Relaxed point defects in Sr2SmNbO6 (P21/c)

Each is one defect in a periodic cell, named by the atoms that it adds and removes. Nearby atoms may have rearranged, and its site needn't be the most stable one. Unless it was free, the lattice is the bulk crystal's, which may come from another functional.

O in place of one Sr atom (Nb8O49Sm8Sr15, charge -4), loosely relaxed in r2SCAN:
80
Lattice="-11.6908 0 -0.0017 -5.8056 5.9697 8.3245 5.8056 5.9697 -8.3245" pbc="T T T"
Sr -3.007 5.558 -6.338
Sr 2.815 5.686 -6.245
O -6.447 6.135 -6.133
O -0.573 6.104 -6.146
O 1.511 7.15 -4.68
O -4.801 4.285 -4.597
O 1.145 4.353 -4.588
O -4.106 6.951 -4.584
Nb -5.876 5.984 -4.186
Nb -0.008 5.966 -4.183
Sm -2.986 8.859 -4.23
Sm -8.753 2.994 -4.101
O -6.646 7.791 -4.049
O -1.664 4.804 -3.921
O -7.398 4.802 -3.844
O -1.082 7.647 -3.778
Sm -8.776 8.69 -3.792
O 0.261 5.698 -2.27
O -5.273 5.849 -2.26
Sr -0.111 3.171 -2.087
Sr -5.902 3.308 -2.051
Sr -2.81 6.162 -2.101
Sr -5.875 9.115 -2.076
Sr -0.285 9.316 -2.09
O -9.375 2.679 -1.928
O -3.461 2.802 -1.94
O -3.398 8.703 -1.933
O -9.647 9.624 -1.936
O -8.124 7.725 -1.798
O -7.135 1.803 -0.431
O -1.325 1.857 -0.351
O -7.624 4.512 -0.395
O -1.806 4.622 -0.355
O -7.676 10.638 -0.424
O -1.846 10.587 -0.447
O -1.241 7.817 -0.347
Nb -8.694 8.835 -0.266
Sm -11.569 5.975 -0.063
Sm -6.064 6.123 -0.145
Nb -8.751 2.947 -0.031
Nb -2.955 2.999 0.041
Sm -11.666 11.872 0.031
Sm -5.859 11.888 -0.042
O -6.718 8.212 0.073
Nb -2.932 8.874 0.061
O -4.567 4.174 0.311
O -9.866 1.303 0.446
O -4.034 1.321 0.397
O -10.355 4.101 0.409
O -3.955 7.221 0.386
O -9.851 7.343 0.455
O -10.379 10.114 0.451
O -4.441 10.105 0.464
O -8.186 3.12 1.92
O -8.339 9.075 1.914
Sr -11.731 2.723 2.032
O -2.51 3.116 1.976
Sr -11.521 8.673 2.013
O -2.324 9.09 1.959
Sr -5.719 2.726 2.065
Sr -3.004 5.606 2.103
Sr -8.841 5.657 2.096
O -12.225 6.094 2.219
O -6.391 6.106 2.175
Sr -5.875 8.747 2.19
O -10.568 4.281 3.654
O -4.21 7.102 3.743
O -4.732 4.33 3.763
O -10.07 7.044 3.781
Nb -5.831 5.941 4.09
Sm -8.791 8.936 4.084
Nb -11.701 5.907 4.156
O -13.274 4.737 4.538
O -7.498 4.831 4.473
O -6.918 7.667 4.474
O -12.753 7.556 4.651
O -11.044 5.648 6.066
O -5.498 5.951 6.061
Sr -14.656 6.036 6.223
Sr -8.625 6.252 6.227

O in place of one Sr atom (Nb8O49Sm8Sr15, charge -1, atomic moments summing to 0.8 μB), loosely relaxed in r2SCAN:
80
Lattice="-11.6908 0 -0.0017 -5.8056 5.9697 8.3245 5.8056 5.9697 -8.3245" pbc="T T T"
Sm -5.886 5.966 -8.274
Sm -0.069 5.991 -8.278
Sr -2.98 5.669 -6.307
Sr 2.799 5.731 -6.234
O -0.63 6.204 -6.111
O -6.46 6.24 -6.027
O -4.768 4.313 -4.667
O 1.442 7.21 -4.731
O 1.106 4.384 -4.626
O -4.13 6.996 -4.553
Nb -5.755 5.976 -4.162
Nb -0.024 6.009 -4.166
Sm -2.97 8.928 -4.165
Sm 2.813 2.941 -4.086
Sm -8.835 8.833 -4.051
O -7.041 4.359 -3.956
O -1.676 4.846 -3.852
O -6.603 7.952 -3.822
O -1.126 7.675 -3.723
O -7.559 6.858 -3.525
O -5.239 5.752 -2.269
O 0.324 5.798 -2.259
Sr -2.79 6.213 -2.055
Sr -0.138 9.251 -2.057
Sr -5.881 3.119 -2.019
Sr -0.151 3.278 -2.042
O -9.453 2.68 -1.911
O -3.406 2.847 -1.92
O -3.462 8.755 -1.921
O -9.382 8.99 -1.859
Sr -5.879 9.349 -1.909
O -7.597 4.47 -0.459
O -7.234 1.764 -0.432
O -7.69 10.641 -0.36
O -1.867 10.613 -0.377
O -1.309 1.869 -0.326
O -1.794 4.65 -0.337
O -1.292 7.838 -0.334
O -7.082 7.95 -0.256
Sm -5.97 5.983 -0.109
Nb -8.792 2.979 -0.029
Nb -2.934 3.017 0.046
Sm -11.575 6.017 -0.044
Nb -8.791 8.92 0.013
Nb -2.944 8.925 0.035
O -4.02 1.349 0.398
O -10.377 4.146 0.385
O -4.549 4.155 0.373
O -4.043 7.278 0.397
O -4.568 10.083 0.366
O -9.911 1.337 0.49
O -10.394 10.122 0.486
O -9.874 7.373 0.604
O -8.268 3.167 1.93
Sr -11.663 2.781 2.006
O -2.439 3.156 1.991
O -2.465 9.104 1.964
O -8.2 9.175 1.961
Sr -5.805 2.779 2.091
Sr -8.849 5.681 2.147
Sr -2.995 5.685 2.069
Sr -11.688 8.675 2.093
Sr -5.788 8.674 2.053
O -12.232 6.139 2.233
O -6.389 6.094 2.208
O -10.61 4.308 3.728
O -4.246 7.099 3.731
O -4.736 4.306 3.806
O -10.115 7.128 3.81
Nb -5.847 5.95 4.15
Sm -8.728 8.936 4.135
Nb -11.72 5.939 4.166
O -7.498 4.855 4.522
O -13.294 4.776 4.588
O -12.866 7.536 4.639
O -6.909 7.632 4.581
O -11.112 5.821 6.108
O -5.37 5.788 6.109
Sr -14.571 6.132 6.276
Sr -8.673 6.256 6.279

O in place of one Sr atom (Nb8O49Sm8Sr15, charge -3, atomic moments summing to 0.9 μB), loosely relaxed in r2SCAN:
80
Lattice="-11.6908 0 -0.0017 -5.8056 5.9697 8.3245 5.8056 5.9697 -8.3245" pbc="T T T"
Sr -2.993 5.628 -6.275
Sr 2.824 5.678 -6.261
O -0.568 6.125 -6.157
O -6.434 6.102 -6.13
O 1.518 7.15 -4.702
O -4.774 4.293 -4.569
O 1.111 4.337 -4.609
O -4.146 6.992 -4.58
Nb -5.888 5.979 -4.174
Nb -0.001 5.966 -4.194
Sm -3.002 8.884 -4.227
Sm -8.777 3.002 -4.1
O -6.702 7.771 -4.034
Sm -8.793 8.776 -3.963
O -1.667 4.824 -3.913
O -7.392 4.779 -3.84
O -1.107 7.643 -3.816
O 0.272 5.74 -2.278
O -5.287 5.856 -2.249
Sr -0.104 3.208 -2.083
Sr -5.906 3.28 -2.09
Sr -2.807 6.171 -2.122
Sr -0.337 9.275 -2.127
Sr -5.918 9.115 -2.039
O -9.39 2.666 -1.934
O -3.441 2.812 -1.934
O -3.406 8.706 -1.935
O -9.685 9.496 -1.902
O -8.259 7.982 -1.837
O -7.161 1.777 -0.468
O -1.295 1.845 -0.356
O -7.596 4.491 -0.408
O -1.797 4.622 -0.365
O -1.262 7.814 -0.354
O -7.647 10.606 -0.434
O -1.847 10.584 -0.432
Sm -11.572 5.992 -0.059
Sm -5.95 6.001 -0.076
Nb -8.734 8.9 -0.105
Nb -8.756 2.951 -0.043
Nb -2.92 2.986 0.03
O -6.849 8.014 0.028
Nb -2.937 8.879 0.046
Sm -11.654 11.87 0.021
Sm -5.847 11.907 -0.04
O -9.866 1.301 0.447
O -4.003 1.309 0.383
O -10.353 4.111 0.381
O -4.534 4.138 0.357
O -3.96 7.227 0.42
O -4.497 10.067 0.412
O -9.869 7.374 0.515
O -10.317 10.136 0.524
O -8.21 3.115 1.909
O -8.255 9.132 1.932
Sr -11.677 2.689 2.031
O -2.452 3.115 1.97
O -2.363 9.106 1.954
Sr -5.751 2.717 2.065
Sr -2.964 5.623 2.107
Sr -8.833 5.667 2.089
Sr -11.581 8.698 2.072
Sr -5.828 8.692 2.119
O -12.214 6.128 2.21
O -6.387 6.074 2.207
O -10.581 4.297 3.637
O -4.715 4.312 3.743
O -4.207 7.09 3.747
O -10.061 7.064 3.782
Nb -11.69 5.919 4.145
Nb -5.815 5.938 4.111
Sm -8.762 8.941 4.105
O -13.293 4.775 4.517
O -7.486 4.821 4.496
O -6.9 7.642 4.514
O -12.755 7.578 4.615
O -11.061 5.663 6.055
O -5.428 5.859 6.073
Sr -14.613 6.069 6.23
Sr -8.634 6.246 6.226

O in place of one Sr atom (Nb8O49Sm8Sr15, charge +1, atomic moments summing to 0.9 μB), loosely relaxed in r2SCAN:
80
Lattice="-11.6908 0 -0.0017 -5.8056 5.9697 8.3245 5.8056 5.9697 -8.3245" pbc="T T T"
Sr 2.878 5.739 -6.352
Sr -3.241 5.82 -6.299
O -6.33 6.058 -6.135
O -0.807 6.139 -6.144
O 1.425 7.199 -4.846
O -4.607 4.382 -4.627
O 1.1 4.434 -4.618
O -4.244 7.12 -4.54
Nb -0.089 6.01 -4.418
Sm 2.914 8.849 -4.251
Sm -2.882 3.034 -4.12
Sm -8.807 3.062 -4.115
Nb -5.882 5.969 -4.129
Sm -2.954 8.897 -4.137
O -7.293 4.674 -3.872
O -6.872 7.665 -3.888
O -1.12 7.527 -3.624
O -1.373 4.786 -3.49
O -5.281 5.767 -2.245
O 1.008 6.397 -2.162
Sr -5.931 3.213 -2.073
O -9.414 6.85 -2.135
Sr -5.941 9.171 -2.117
Sr -0.187 9.219 -2.07
Sr -0.087 3.164 -1.981
Sr -2.863 6.167 -2.006
O -9.36 2.772 -1.938
O -3.444 2.879 -1.94
O -9.408 8.231 -1.921
O -3.503 8.724 -1.917
O -7.774 10.498 -0.666
O -7.242 1.724 -0.453
O -1.858 10.566 -0.467
O -1.394 1.746 -0.409
O -1.685 4.585 -0.378
O -1.318 7.778 -0.386
O -7.52 4.441 -0.292
O -7.047 7.941 -0.223
Sm -5.928 5.996 -0.085
Sm -5.924 11.867 -0.051
Nb -8.782 2.975 -0.033
Nb -2.934 2.985 -0.012
Nb -2.951 8.916 0.006
Sm -0.016 11.89 -0.048
Sm -11.618 6.024 0.127
Nb -8.654 8.932 0.265
O -10.337 10.039 0.322
O -9.983 1.365 0.37
O -4.135 1.381 0.357
O -10.357 4.16 0.365
O -4.444 4.221 0.372
O -4.024 7.28 0.442
O -4.544 10.101 0.404
O -9.796 7.389 0.722
Sr -5.815 2.865 1.948
O -8.304 3.017 1.946
O -2.373 3.089 1.929
O -2.438 9.138 1.938
O -8.028 9.375 1.997
Sr -11.58 2.686 2.066
Sr -2.975 5.702 2.095
Sr -5.626 8.602 2.095
Sr -8.797 5.612 2.181
O -6.343 6.072 2.221
O -12.199 6.218 2.23
Sr -11.672 8.812 2.187
O -10.549 4.339 3.707
O -4.695 4.281 3.74
O -4.211 7.112 3.779
O -10.028 7.131 3.868
Nb -5.804 5.936 4.154
Nb -11.665 5.967 4.175
O -13.279 4.779 4.48
O -7.432 4.795 4.536
O -12.787 7.593 4.587
O -6.889 7.583 4.606
O -11.148 5.736 6.092
O -5.248 5.688 6.068
Sr -14.527 6.259 6.145
Sr -8.702 6.225 6.208

O in place of one Sm atom (Nb8O49Sm7Sr16, charge +1), loosely relaxed in r2SCAN:
80
Lattice="-11.6908 0 -0.0017 -5.8056 5.9697 8.3245 5.8056 5.9697 -8.3245" pbc="T T T"
Sm -0.083 5.901 -8.213
O -6.434 6.383 -6.562
Sr -3.123 5.658 -6.415
Sr 2.829 5.678 -6.307
O -0.678 6.24 -6.023
O -4.731 4.427 -4.844
O -4.271 7.134 -4.705
O 1.071 4.358 -4.627
O 1.629 7.1 -4.562
Sm -2.896 3.058 -4.207
Sm -8.802 3.04 -4.104
O -7.436 4.965 -4.122
Nb -0.018 5.994 -4.129
Sm -2.863 8.904 -4.11
Nb -5.717 5.949 -4.037
O -6.84 7.62 -3.835
O -1.622 4.87 -3.696
O -1.006 7.676 -3.599
O -5.185 5.575 -2.283
O 0.579 5.696 -2.218
Sr -8.713 6.329 -2.212
Sr -0.132 3.157 -2.075
Sr -5.904 9.289 -2.07
O -9.324 8.773 -1.965
O -9.42 2.652 -1.892
O -3.197 2.735 -1.896
Sr -5.718 2.85 -1.933
Sr -2.74 6.238 -1.94
O -3.495 8.665 -1.941
Sr -0.054 9.465 -1.756
O -7.615 4.573 -0.724
O -7.129 7.747 -0.578
O -1.392 1.726 -0.491
O -1.944 10.525 -0.378
O -7.679 10.567 -0.433
O -7.428 1.684 -0.295
O -1.83 4.625 -0.289
O -1.289 7.781 -0.292
Nb -8.712 3.184 -0.12
Sm -11.605 5.963 -0.003
Sm -5.838 6.003 -0.006
Nb -8.769 8.897 0.006
Nb -2.94 8.948 0.002
Nb -2.952 3.011 0.119
O -10.451 3.986 0.302
O -4.614 4.014 0.285
O -9.709 7.15 0.406
O -4 7.182 0.37
O -10.345 9.93 0.366
O -4.62 10.022 0.364
O -11.774 0.541 0.464
O -10.525 1.11 0.473
O -4.106 1.372 0.475
O -2.292 3.099 1.944
O -8.356 3.186 1.851
O -8.133 9.102 1.906
O -2.502 9.031 1.967
Sr -2.888 5.836 2.117
O -6.371 6.094 2.133
Sr -5.709 8.625 2.125
Sr -11.708 8.731 2.054
Sr -5.826 2.757 2.155
Sr -11.542 2.89 2.25
Sr -8.78 5.821 2.319
O -12.099 6.1 2.269
O -4.613 4.399 3.586
O -4.215 7.183 3.736
O -10.126 7.269 3.837
O -10.478 4.411 3.936
Sm -2.922 3.009 4.171
Nb -11.662 6.027 4.235
Nb -5.769 5.97 4.157
O -6.935 7.627 4.427
O -7.416 4.81 4.453
O -13.235 4.832 4.593
O -12.809 7.657 4.601
O -5.327 5.826 5.99
O -11.136 6.039 6.188
Sr -14.626 6.153 6.29
Sr -8.535 6.183 6.289

O in place of one Sm atom (Nb8O49Sm7Sr16, charge -1), loosely relaxed in r2SCAN:
80
Lattice="-11.6908 0 -0.0017 -5.8056 5.9697 8.3245 5.8056 5.9697 -8.3245" pbc="T T T"
O -5.296 5.488 -7.432
O -6.289 5.545 -6.323
Sr -2.985 5.688 -6.308
Sr 2.903 5.66 -6.338
O -0.525 6.168 -6.101
O -4.332 7.124 -4.779
O -4.71 4.307 -4.48
O 1.09 4.343 -4.547
O 1.648 7.102 -4.529
Nb -0.017 6.006 -4.157
Sm -8.813 2.956 -4.122
Nb -5.769 5.944 -4.101
O -7.45 4.862 -3.997
O -6.966 7.575 -3.94
O -1.63 4.865 -3.802
O -1.086 7.657 -3.723
O -5.305 5.866 -2.261
Sr -8.757 6.211 -2.272
O 0.513 5.783 -2.209
Sr -5.848 9.209 -2.191
Sr -5.834 3.22 -2.064
Sr -0.054 3.229 -2.028
Sr -2.804 6.217 -2.026
O -3.508 8.649 -2.021
O -9.329 2.806 -1.934
O -3.399 2.838 -1.929
O -9.399 8.895 -1.892
Sr -0.183 9.425 -1.813
O -7.658 4.693 -0.697
O -7.187 7.842 -0.525
O -7.013 1.952 -0.351
O -1.825 4.689 -0.362
O -1.401 7.759 -0.38
O -2.047 10.53 -0.424
O -1.289 1.935 -0.313
O -7.853 10.711 -0.3
Nb -8.693 3.049 0.011
Nb -2.864 2.978 0.018
Sm -11.68 6.001 0.036
Nb -8.673 8.903 -0.028
Nb -3.008 8.932 -0.036
Sm -5.907 5.912 0.065
O -4.564 4.127 0.334
O -4.712 9.989 0.292
O -3.988 1.31 0.415
O -9.607 1.448 0.434
O -10.331 4.181 0.421
O -4.105 7.231 0.375
O -9.928 7.456 0.476
O -10.743 10.05 0.519
Sr -11.599 2.464 1.783
O -8.076 3.376 1.901
O -8.205 9.144 1.898
O -2.557 9.055 1.923
Sr -5.707 2.688 2.025
O -2.375 3.2 1.956
Sr -2.981 5.754 2.02
Sr -5.713 8.688 2.136
Sr -8.905 5.755 2.162
O -6.503 6.263 2.192
O -12.233 6.187 2.27
Sr -11.767 8.715 2.274
O -4.718 4.375 3.562
O -10.635 4.292 3.712
O -4.241 7.133 3.708
O -10.097 7.153 3.796
Sm -8.731 2.994 4.102
Sm -2.927 3.056 4.16
Nb -11.684 5.95 4.207
Nb -5.826 5.952 4.15
Sm -8.693 8.929 4.16
O -7.505 4.867 4.51
O -12.738 7.657 4.603
O -6.869 7.668 4.598
O -13.296 4.864 4.699
O -5.34 5.759 5.98
O -11.019 5.766 6.095
Sr -14.74 6.257 6.411
Sr -8.446 6.301 6.366
Sm -11.651 5.975 8.28

O in place of one Sm atom (Nb8O49Sm7Sr16, charge -3), loosely relaxed in r2SCAN:
80
Lattice="-11.6908 0 -0.0017 -5.8056 5.9697 8.3245 5.8056 5.9697 -8.3245" pbc="T T T"
Sr -3.26 5.641 -6.383
Sr 2.74 5.573 -6.347
O -6.043 5.507 -6.196
O -0.608 6.167 -6.131
O -6.903 6.673 -5.879
O -4.344 7.156 -4.694
O 1.083 4.327 -4.645
O 1.598 7.115 -4.621
O -4.723 4.282 -4.412
Nb -0.042 6 -4.198
Nb -5.902 6.008 -4.15
O -7.476 4.813 -3.812
O -1.596 4.816 -3.762
O -1.111 7.633 -3.736
O -7.01 7.604 -3.472
O -5.286 5.809 -2.267
O 0.542 5.768 -2.274
Sr -0.029 3.227 -2.082
Sr -5.851 3.283 -2.145
Sr -2.855 6.201 -2.113
Sr -8.72 6.252 -2.093
O -9.297 2.752 -1.978
O -3.539 8.657 -1.986
O -9.324 8.826 -1.962
Sr -5.936 9.244 -2.029
O -3.431 2.806 -1.924
Sr -0.058 9.476 -1.79
O -7.622 4.643 -0.58
O -7.038 1.912 -0.432
O -1.274 1.986 -0.377
O -1.844 4.717 -0.419
O -7.115 7.833 -0.385
O -1.324 7.811 -0.431
O -1.979 10.536 -0.436
O -7.682 10.637 -0.438
Nb -2.954 8.935 -0.058
Nb -8.695 2.986 -0.037
Nb -2.86 2.988 0.014
Sm -5.849 5.955 -0.015
Sm 0.01 6.005 -0.027
Nb -8.782 8.944 -0.012
O -10.313 4.176 0.262
O -9.777 7.225 0.341
O -4.627 10.036 0.338
O -3.981 1.333 0.44
O -9.69 1.395 0.381
O -4.528 4.136 0.398
O -4.027 7.247 0.413
O -10.373 9.962 0.354
Sr -11.523 2.657 1.747
O -8.164 3.264 1.896
O -2.31 3.262 1.934
O -2.444 9.057 1.906
O -8.212 9.151 1.919
Sr -5.737 2.722 2.049
Sr -2.953 5.728 2.048
Sr -8.844 5.715 2.081
Sr -5.78 8.661 2.06
Sr -11.668 8.794 2.126
O -12.203 6.198 2.201
O -6.435 6.174 2.184
O -10.604 4.319 3.614
O -4.699 4.336 3.65
O -10.063 7.137 3.705
O -4.229 7.117 3.698
Sm -14.54 2.97 4.135
Sm -8.762 2.997 4.139
Nb -5.812 5.944 4.134
Nb -11.648 5.968 4.163
Sm -8.726 8.941 4.155
Sm -2.908 8.923 4.155
O -7.489 4.855 4.505
O -12.707 7.661 4.531
O -13.28 4.877 4.611
O -6.877 7.654 4.56
O -10.988 5.791 6.05
O -5.356 5.819 5.992
Sr -14.725 6.193 6.377
Sr -8.385 6.313 6.371
Sm -11.65 5.991 8.274

O in place of one Sm atom (Nb8O49Sm7Sr16, charge -5), loosely relaxed in r2SCAN:
80
Lattice="-11.6908 0 -0.0017 -5.8056 5.9697 8.3245 5.8056 5.9697 -8.3245" pbc="T T T"
Sm -0.068 5.934 -8.25
Sr 3.179 5.859 -6.723
Sr -3.377 5.602 -6.462
O -6.219 6.126 -5.982
O -0.728 6.091 -6.045
O 1.654 6.989 -4.652
O -4.813 4.204 -4.616
O 1.053 4.225 -4.555
O -4.085 6.961 -4.469
Sm -8.682 3.053 -4.23
Nb 0.02 5.936 -4.192
Sm -2.915 8.885 -4.174
Nb -5.835 5.955 -4.118
Sm -8.74 8.85 -4.137
O -1.559 4.704 -3.767
O -1.019 7.596 -3.666
O -7.388 4.805 -3.621
O -6.907 7.561 -3.587
Sr 0.123 2.987 -2.391
O -5.145 5.679 -2.21
O 0.508 5.69 -2.235
Sr -2.773 6.191 -2.236
Sr -5.85 3.191 -1.986
Sr -8.748 6.091 -1.956
Sr -5.921 9.219 -1.995
O -3.363 2.843 -1.932
O -9.171 2.963 -1.941
O -9.362 8.628 -1.949
O -3.543 8.568 -1.91
Sr -0.065 9.469 -1.772
O -7.744 10.543 -0.474
O -1.998 10.502 -0.514
O -7.135 1.804 -0.423
O -0.809 3.602 -0.39
O -7.499 4.646 -0.42
O -7.127 7.731 -0.38
O -1.293 7.799 -0.339
O -1.732 1.421 -0.06
O -2.552 5.196 -0.088
Nb -8.673 3.028 0.048
Nb -2.799 3.11 -0.017
Sm -0.186 5.717 -0.019
Sm -5.623 5.917 0.002
Nb -8.81 8.842 -0.026
Nb -2.925 8.891 -0.003
O -9.746 1.436 0.35
O -10.387 9.928 0.342
O -4.607 10.043 0.348
O -4.223 1.359 0.415
O -4.694 3.918 0.359
O -9.87 7.178 0.395
O -10.101 4.277 0.557
O -4.087 7.434 0.75
Sr -11.664 2.439 1.545
O -8.248 9.054 1.913
O -2.263 9.241 1.918
O -8.056 3.189 1.986
O -2.426 3.178 1.991
Sr -11.588 8.577 1.995
Sr -5.661 2.641 2.092
Sr -8.753 5.722 2.088
Sr -5.792 8.653 2.089
Sr -2.987 5.708 2.248
O -6.294 6.09 2.227
O -12.239 6.099 2.26
O -10.09 7.075 3.748
O -10.577 4.254 3.773
O -4.667 4.294 3.764
O -4.253 7.21 3.875
Sm -8.776 8.953 4.142
Nb -11.651 5.887 4.185
Nb -5.815 5.894 4.204
O -7.032 7.511 4.493
O -13.305 4.79 4.626
O -7.41 4.755 4.632
O -12.777 7.564 4.603
O -5.265 5.888 6.047
O -11.098 5.763 6.112
Sr -14.578 6.309 6.327
Sr -8.576 6.286 6.357

O in place of one Sm atom (Nb8O49Sm7Sr16, charge -2, atomic moments summing to 0.9 μB), loosely relaxed in r2SCAN:
80
Lattice="-11.6908 0 -0.0017 -5.8056 5.9697 8.3245 5.8056 5.9697 -8.3245" pbc="T T T"
O -5.805 5.779 -7.071
Sr -3.2 5.638 -6.455
Sr 2.681 5.66 -6.365
O -0.602 6.142 -6.112
O -6.641 6.13 -6.049
O -4.782 4.378 -4.716
O -4.325 7.127 -4.738
O 1.106 4.348 -4.604
O 1.591 7.102 -4.595
Sm -2.954 3.013 -4.193
Nb -0.051 5.991 -4.18
Nb -5.761 5.977 -3.982
O -1.626 4.827 -3.774
O -7.364 4.81 -3.733
O -6.941 7.561 -3.725
O -1.093 7.645 -3.701
O -5.12 5.744 -2.214
O 0.482 5.736 -2.235
Sr -0.022 3.162 -2.08
Sr -8.762 6.189 -2.104
Sr -5.938 9.254 -2.101
O -9.264 2.856 -1.968
Sr -5.902 3.204 -2.033
Sr -2.708 6.241 -2.018
O -3.553 8.623 -1.965
O -9.329 8.711 -1.986
O -3.448 2.869 -1.948
Sr -0.067 9.486 -1.812
O -7.606 4.641 -0.541
O -7.11 7.789 -0.519
O -2.002 10.536 -0.501
O -7.692 10.6 -0.473
O -7.076 1.879 -0.362
O -1.319 1.953 -0.37
O -1.301 7.822 -0.37
O -1.844 4.701 -0.332
Nb -8.727 3.006 -0.001
Nb -2.885 2.99 0.006
Sm -11.661 5.973 0.017
Sm -5.84 5.972 0.041
Nb -8.758 8.89 -0.042
Nb -2.956 8.958 -0.036
O -9.718 1.4 0.326
O -10.359 9.893 0.272
O -4.036 1.343 0.389
O -10.356 4.135 0.366
O -4.546 4.13 0.423
O -9.751 7.174 0.369
O -4.616 10.051 0.386
O -4.011 7.267 0.479
Sr -11.6 2.546 1.803
O -2.346 3.155 1.949
O -8.175 3.257 1.929
O -8.203 9.107 1.889
O -2.392 9.177 1.914
Sr -11.654 8.739 2.012
Sr -5.761 2.713 2.05
Sr -8.822 5.718 2.141
Sr -2.968 5.697 2.076
Sr -5.767 8.678 2.112
O -12.232 6.222 2.24
O -6.426 6.201 2.195
O -10.631 4.3 3.67
O -4.715 4.354 3.668
O -10.097 7.158 3.735
O -4.232 7.157 3.73
Sm -14.557 8.956 4.143
Sm -8.762 2.987 4.158
Sm -2.906 2.983 4.15
Nb -11.671 5.967 4.172
Nb -5.822 5.972 4.159
O -7.489 4.86 4.51
O -6.939 7.672 4.533
O -13.298 4.854 4.614
O -12.762 7.614 4.638
O -5.361 5.876 6.007
O -11.005 5.783 6.067
Sr -14.695 6.255 6.35
Sr -8.454 6.329 6.344
Sm -11.676 5.959 8.271

O in place of one Sm atom (Nb8O49Sm7Sr16, charge -4, atomic moments summing to 0.9 μB), loosely relaxed in r2SCAN:
80
Lattice="-11.6908 0 -0.0017 -5.8056 5.9697 8.3245 5.8056 5.9697 -8.3245" pbc="T T T"
Sm -0.036 5.931 -8.268
Sr 3.205 5.834 -6.65
Sr -3.355 5.618 -6.45
O -0.698 6.086 -6.06
O -6.201 6.149 -5.987
O -4.825 4.207 -4.603
O 1.66 6.968 -4.641
O 1.049 4.208 -4.55
O -4.101 6.989 -4.471
Sm -8.687 3.033 -4.231
Nb 0.012 5.917 -4.191
Sm -2.906 8.9 -4.168
Nb -5.835 5.951 -4.121
Sm -8.761 8.855 -4.131
O -1.582 4.72 -3.783
O -1.002 7.595 -3.674
O -7.404 4.811 -3.649
O -6.918 7.57 -3.616
Sr 0.146 2.941 -2.382
O 0.487 5.634 -2.224
O -5.157 5.693 -2.207
Sr -2.784 6.214 -2.24
Sr -5.884 3.208 -2.011
Sr -8.757 6.107 -1.978
Sr -5.919 9.203 -2.007
O -9.148 2.917 -1.94
O -3.375 2.85 -1.921
O -9.375 8.648 -1.95
O -3.517 8.601 -1.911
Sr -0.073 9.497 -1.764
O -7.71 10.542 -0.459
O -2.007 10.539 -0.49
O -7.109 1.809 -0.38
O -7.522 4.649 -0.435
O -7.148 7.727 -0.398
O -0.867 3.438 -0.333
O -1.283 7.799 -0.323
O -1.625 1.471 -0.127
O -2.485 5.156 -0.116
Nb -8.677 3.018 0.049
Nb -2.865 3.127 -0.002
Sm -0.156 5.722 -0.019
Sm -5.676 5.935 -0.004
Nb -8.816 8.858 -0.027
Nb -2.922 8.905 0.001
O -10.372 9.961 0.333
O -4.101 1.347 0.38
O -9.769 1.458 0.379
O -4.692 3.943 0.389
O -9.908 7.194 0.384
O -4.597 10.041 0.368
O -10.123 4.274 0.541
O -4.077 7.416 0.714
Sr -11.604 2.523 1.747
O -8.269 9.041 1.913
O -2.263 9.247 1.923
O -2.428 3.145 1.988
O -8.066 3.199 1.986
Sr -11.586 8.586 1.989
Sr -5.685 2.628 2.105
Sr -8.758 5.733 2.067
Sr -5.8 8.656 2.085
Sr -2.991 5.713 2.236
O -12.228 6.083 2.25
O -6.308 6.106 2.218
O -10.61 4.215 3.744
O -4.683 4.295 3.752
O -10.072 7.046 3.775
O -4.248 7.197 3.861
Sm -8.781 8.954 4.145
Nb -11.66 5.883 4.181
Nb -5.817 5.902 4.186
O -7.028 7.526 4.48
O -13.317 4.795 4.619
O -7.422 4.773 4.617
O -12.759 7.56 4.59
O -5.29 5.918 6.037
O -11.087 5.734 6.105
Sr -14.595 6.284 6.347
Sr -8.594 6.273 6.301

O in place of one Nb atom (Nb7O49Sm8Sr16, charge +1, atomic moments summing to 1.7 μB), loosely relaxed in r2SCAN:
80
Lattice="-11.6908 0 -0.0017 -5.8056 5.9697 8.3245 5.8056 5.9697 -8.3245" pbc="T T T"
Sr 2.951 5.704 -6.172
O -6.263 5.976 -6.249
Sr -3.229 5.624 -6.148
O -0.697 6.185 -6.07
O 1.023 4.306 -4.595
O -4.744 4.148 -4.521
O 1.581 7.091 -4.541
O -4.446 7.142 -4.286
Nb -0.059 5.95 -4.196
O -7.612 4.767 -3.867
O -1.648 4.807 -3.728
O -5.692 6.579 -3.727
O -6.696 7.641 -3.717
O -1.189 7.598 -3.723
Sr -5.941 3.353 -2.282
O -5.409 6.205 -2.333
O 0.485 5.843 -2.231
Sr -8.751 6.199 -2.121
Sr -0.023 9.107 -2.073
O -9.358 2.765 -1.957
Sr -0.096 3.314 -2.036
Sr -2.793 6.263 -2.043
O -9.216 8.698 -1.957
O -3.467 8.813 -1.951
O -3.49 2.767 -1.909
Sr -5.896 9.293 -1.939
O -7.117 1.903 -0.457
O -7.673 4.638 -0.506
O -1.801 10.584 -0.462
O -1.294 1.832 -0.373
O -1.828 4.626 -0.396
O -1.335 7.792 -0.398
O -7.661 10.598 -0.412
O -7.112 7.836 -0.309
Nb -8.752 2.963 -0.037
Nb -2.935 2.954 -0.005
Sm -11.676 5.972 0.018
Nb -8.754 8.943 0.015
Nb -2.925 8.974 -0.022
Sm -5.866 0.041 0.05
Sm -5.893 5.962 0.067
O -10.375 10.062 0.331
O -4.558 10.104 0.331
O -9.811 1.307 0.421
O -10.381 4.108 0.351
O -4.515 4.156 0.364
O -9.845 7.297 0.42
O -4.031 7.289 0.354
O -4.006 1.331 0.5
O -2.339 3.128 1.941
O -8.253 3.162 1.917
O -8.227 9.149 1.947
O -2.441 9.131 1.911
Sr -11.611 2.661 2.025
Sr -5.801 2.727 2.038
Sr -2.936 5.695 1.987
Sr -5.777 8.7 2.01
Sr -8.884 5.683 2.062
Sr -11.68 8.783 2.071
O -6.434 6.109 2.217
O -12.204 6.214 2.238
O -4.255 7.061 3.623
O -10.597 4.301 3.676
O -4.734 4.264 3.678
O -10 7.023 3.857
Sm -2.954 3.024 4.13
Sm -2.979 8.857 4.131
Sm -8.726 3.062 4.186
Nb -11.663 5.955 4.156
Nb -5.814 5.951 4.157
Sm -8.713 8.892 4.173
O -13.261 4.775 4.549
O -7.434 4.819 4.567
O -12.795 7.594 4.579
O -6.868 7.576 4.667
O -5.147 5.673 6.019
O -11.178 5.787 6.114
Sr -14.405 6.213 6.257
Sr -8.741 6.197 6.252
Sm -5.76 5.956 8.189
